Relaxed structures: Pnma PtSi(011) on Fm-3m LiF(100)

2 cells of PtSi(011) on 10 of LiF(100), with [100] along [011]; the film is strained by +1.0% and +0.0% in the plane and −0.4% along its normal. The learned potential PET-MAD placed the film on the substrate, for up to three pairs of terminations. DFT then relaxed up to 6 Å on each side of the interface, with the rest of the substrate held and the rest of the film rigid, and the same atoms of each slab alone.

The interface (90 F, 90 Li, 32 Pt and 32 Si atoms), relaxed in r2SCAN+rVV10:
244
Lattice="5.6093 0 0 0 14.0232 0 0 0 43.2" pbc="T T F"
F 1.407 1.402 7.007
F 4.212 1.402 7.007
F 1.407 4.207 7.007
F 4.212 4.207 7.007
F 1.407 7.011 7.007
F 4.212 7.011 7.007
F 1.407 9.816 7.007
F 4.212 9.816 7.007
F 1.407 12.62 7.007
F 4.212 12.62 7.007
Li 0.002 2.803 7.089
Li 2.806 2.803 7.089
Li 0.002 5.607 7.089
Li 2.806 5.607 7.089
Li 0.002 8.412 7.089
Li 2.806 8.412 7.089
Li 0.002 11.217 7.089
Li 2.806 11.217 7.089
Li 0.002 14.021 7.089
Li 2.806 14.021 7.089
F 0.003 -0.001 9.034
F 2.807 -0.001 9.034
Li 1.407 1.404 9.023
Li 4.211 1.404 9.023
F 0.003 2.804 9.034
F 2.807 2.804 9.034
Li 1.407 4.209 9.023
Li 4.211 4.209 9.023
F 0.003 5.609 9.034
F 2.807 5.609 9.034
Li 1.407 7.013 9.023
Li 4.211 7.013 9.023
F 0.003 8.413 9.034
F 2.807 8.413 9.034
Li 1.407 9.818 9.023
Li 4.211 9.818 9.023
F 0.003 11.218 9.034
F 2.807 11.218 9.034
Li 1.407 12.623 9.023
Li 4.211 12.623 9.023
Li 0 0 11.023
Li 2.805 0 11.023
F 1.402 1.402 11.023
F 4.207 1.402 11.023
Li 0 2.805 11.023
Li 2.805 2.805 11.023
F 1.402 4.207 11.023
F 4.207 4.207 11.023
Li 0 5.609 11.023
Li 2.805 5.609 11.023
F 1.402 7.012 11.023
F 4.207 7.012 11.023
Li 0 8.414 11.023
Li 2.805 8.414 11.023
F 1.402 9.816 11.023
F 4.207 9.816 11.023
Li 0 11.219 11.023
Li 2.805 11.219 11.023
F 1.402 12.621 11.023
F 4.207 12.621 11.023
F 0 0 13.006
F 2.805 0 13.006
Li 1.402 1.402 13.006
Li 4.207 1.402 13.006
F 0 2.805 13.006
F 2.805 2.805 13.006
Li 1.402 4.207 13.006
Li 4.207 4.207 13.006
F 0 5.609 13.006
F 2.805 5.609 13.006
Li 1.402 7.012 13.006
Li 4.207 7.012 13.006
F 0 8.414 13.006
F 2.805 8.414 13.006
Li 1.402 9.816 13.006
Li 4.207 9.816 13.006
F 0 11.219 13.006
F 2.805 11.219 13.006
Li 1.402 12.621 13.006
Li 4.207 12.621 13.006
Li 0 0 14.989
Li 2.805 0 14.989
F 1.402 1.402 14.989
F 4.207 1.402 14.989
Li 0 2.805 14.989
Li 2.805 2.805 14.989
F 1.402 4.207 14.989
F 4.207 4.207 14.989
Li 0 5.609 14.989
Li 2.805 5.609 14.989
F 1.402 7.012 14.989
F 4.207 7.012 14.989
Li 0 8.414 14.989
Li 2.805 8.414 14.989
F 1.402 9.816 14.989
F 4.207 9.816 14.989
Li 0 11.219 14.989
Li 2.805 11.219 14.989
F 1.402 12.621 14.989
F 4.207 12.621 14.989
F 0 0 16.972
F 2.805 0 16.972
Li 1.402 1.402 16.972
Li 4.207 1.402 16.972
F 0 2.805 16.972
F 2.805 2.805 16.972
Li 1.402 4.207 16.972
Li 4.207 4.207 16.972
F 0 5.609 16.972
F 2.805 5.609 16.972
Li 1.402 7.012 16.972
Li 4.207 7.012 16.972
F 0 8.414 16.972
F 2.805 8.414 16.972
Li 1.402 9.816 16.972
Li 4.207 9.816 16.972
F 0 11.219 16.972
F 2.805 11.219 16.972
Li 1.402 12.621 16.972
Li 4.207 12.621 16.972
F 4.202 1.387 18.937
F 1.394 4.187 18.944
F 4.199 4.186 18.94
Li 2.801 5.606 18.945
Li 5.597 5.607 18.943
F 1.394 7.028 18.943
F 4.199 7.028 18.939
F 4.2 9.83 18.937
F 1.392 1.385 18.968
Li 0.003 2.8 18.958
Li 2.785 2.8 18.953
Li 0.002 8.412 18.956
Li 2.786 8.414 18.951
F 1.393 9.831 18.968
Li 0.002 11.227 18.976
Li 2.791 11.223 18.972
F 1.396 12.618 19
F 4.202 12.618 18.985
Li 0.002 14.014 18.974
Li 2.79 14.018 18.973
Li 4.189 1.397 20.815
Li 4.195 9.811 20.81
Li 1.391 4.224 20.919
Li 4.19 4.212 20.923
F 2.789 5.604 20.863
F 5.599 5.606 20.866
Li 1.393 6.986 20.916
Li 4.186 6.999 20.921
F 2.813 0.031 20.991
F 5.571 0.02 21.027
Li 1.387 1.393 21.026
F 2.804 2.758 20.959
F 5.572 2.759 20.961
F 2.804 8.456 20.953
F 5.569 8.451 20.958
Li 1.38 9.812 21.015
F 2.815 11.176 21.015
F 5.573 11.192 21.022
Li 1.423 12.628 21.009
Li 4.179 12.624 21.018
F 1.391 4.25 22.839
F 4.187 4.199 22.801
Li 5.601 5.611 22.845
F 1.393 6.963 22.827
F 4.173 7.009 22.797
Li 2.695 2.96 22.924
Li 2.692 8.25 22.929
F 1.415 12.617 22.946
F 4.16 12.607 22.906
F 1.342 1.421 22.975
Li 0.064 2.967 23.035
Li 2.806 5.606 23.006
Li 0.058 8.238 23.035
F 1.346 9.787 22.962
Li 0.107 11.274 23.075
Li 0.091 13.949 23.068
Li 2.695 11.256 23.154
Li 2.667 13.975 23.32
F 4.012 1.753 23.787
F 4.032 9.447 23.79
Si 4.896 5.619 25.447
Si 4.075 2.041 25.541
Si 4.084 9.178 25.544
Si 4.883 12.636 25.536
Pt 3.078 4.185 26.27
Pt 0.243 7.707 26.32
Pt 0.262 0.677 26.371
Pt 3.083 7.087 26.427
Pt 3.066 11.231 26.376
Pt 3.076 0.043 26.515
Pt 0.215 3.535 26.479
Pt 0.227 10.569 26.518
Si 2.035 2.14 27.215
Si 1.27 5.625 27.22
Si 2.029 9.135 27.226
Si 1.25 12.64 27.309
Si 4.133 3.852 28.406
Si 4.818 7.32 28.425
Si 4.826 0.314 28.473
Si 4.133 10.847 28.474
Pt 0.227 2.394 29.32
Pt 3.062 5.882 29.267
Pt 0.241 9.393 29.313
Pt 3.058 12.89 29.281
Pt 3.023 1.809 29.471
Pt 3.032 8.798 29.48
Pt 0.279 5.313 29.562
Pt 0.278 12.324 29.611
Si 1.29 0.385 30.41
Si 2.047 3.869 30.383
Si 1.28 7.378 30.399
Si 2.045 10.864 30.398
Si 4.864 2.143 31.485
Si 4.045 5.648 31.481
Si 4.864 9.155 31.485
Si 4.045 12.66 31.481
Pt 3.076 0.714 32.347
Pt 3.076 7.725 32.347
Pt 0.22 4.226 32.357
Pt 0.22 11.237 32.357
Pt 0.252 0.13 32.6
Pt 3.047 3.63 32.591
Pt 0.252 7.141 32.6
Pt 3.047 10.641 32.591
Si 1.283 2.196 33.46
Si 2.017 5.699 33.457
Si 1.283 9.207 33.46
Si 2.017 12.71 33.457
Si 4.075 0.409 34.628
Si 4.832 3.915 34.63
Si 4.075 7.421 34.628
Si 4.832 10.926 34.63
Pt 3.009 2.476 35.347
Pt 3.009 9.488 35.347
Pt 0.283 5.982 35.358
Pt 0.283 12.994 35.358
Pt 0.25 1.86 35.575
Pt 3.045 5.365 35.572
Pt 0.25 8.871 35.575
Pt 3.045 12.377 35.572
Si 2.077 0.439 36.376
Si 1.222 3.946 36.375
Si 2.077 7.451 36.376
Si 1.222 10.957 36.375

The strained slab of Pnma PtSi(011) alone (32 Pt and 32 Si atoms), relaxed in r2SCAN+rVV10:
64
Lattice="5.6093 0 0 0 14.0232 0 0 0 24" pbc="T T F"
Si 3.951 2.095 6.46
Si 4.748 5.6 6.46
Si 3.951 9.106 6.46
Si 4.748 12.612 6.46
Pt 0.122 0.669 7.412
Pt 2.968 4.175 7.41
Pt 0.122 7.681 7.412
Pt 2.968 11.187 7.41
Pt 2.992 0.022 7.597
Pt 0.098 3.528 7.601
Pt 2.992 7.033 7.597
Pt 0.098 10.539 7.601
Si 1.941 2.101 8.27
Si 1.15 5.607 8.273
Si 1.941 9.112 8.27
Si 1.15 12.618 8.273
Si 4.688 0.295 9.484
Si 4.012 3.8 9.483
Si 4.688 7.307 9.484
Si 4.012 10.812 9.483
Pt 0.122 2.347 10.374
Pt 2.968 5.851 10.368
Pt 0.122 9.358 10.374
Pt 2.968 12.863 10.368
Pt 2.906 1.762 10.572
Pt 0.183 5.27 10.579
Pt 2.906 8.774 10.572
Pt 0.183 12.282 10.579
Si 1.151 0.329 11.442
Si 1.94 3.834 11.438
Si 1.151 7.341 11.442
Si 1.94 10.845 11.438
Si 4.76 2.101 12.536
Si 3.942 5.606 12.531
Si 4.76 9.113 12.536
Si 3.942 12.618 12.531
Pt 2.972 0.672 13.398
Pt 0.117 4.184 13.407
Pt 2.972 7.684 13.398
Pt 0.117 11.196 13.407
Pt 2.943 3.588 13.642
Pt 2.943 10.6 13.642
Pt 0.148 0.088 13.651
Pt 0.148 7.099 13.651
Si 1.179 2.154 14.511
Si 1.913 5.657 14.508
Si 1.179 9.166 14.511
Si 1.913 12.669 14.508
Si 3.971 0.368 15.679
Si 4.728 3.873 15.68
Si 3.971 7.379 15.679
Si 4.728 10.885 15.68
Pt 2.905 2.434 16.398
Pt 0.18 5.941 16.408
Pt 2.905 9.446 16.398
Pt 0.18 12.952 16.408
Pt 0.146 1.818 16.626
Pt 2.941 5.323 16.623
Pt 0.146 8.829 16.626
Pt 2.941 12.335 16.623
Si 1.973 0.398 17.427
Si 1.118 3.904 17.426
Si 1.973 7.409 17.427
Si 1.118 10.915 17.426
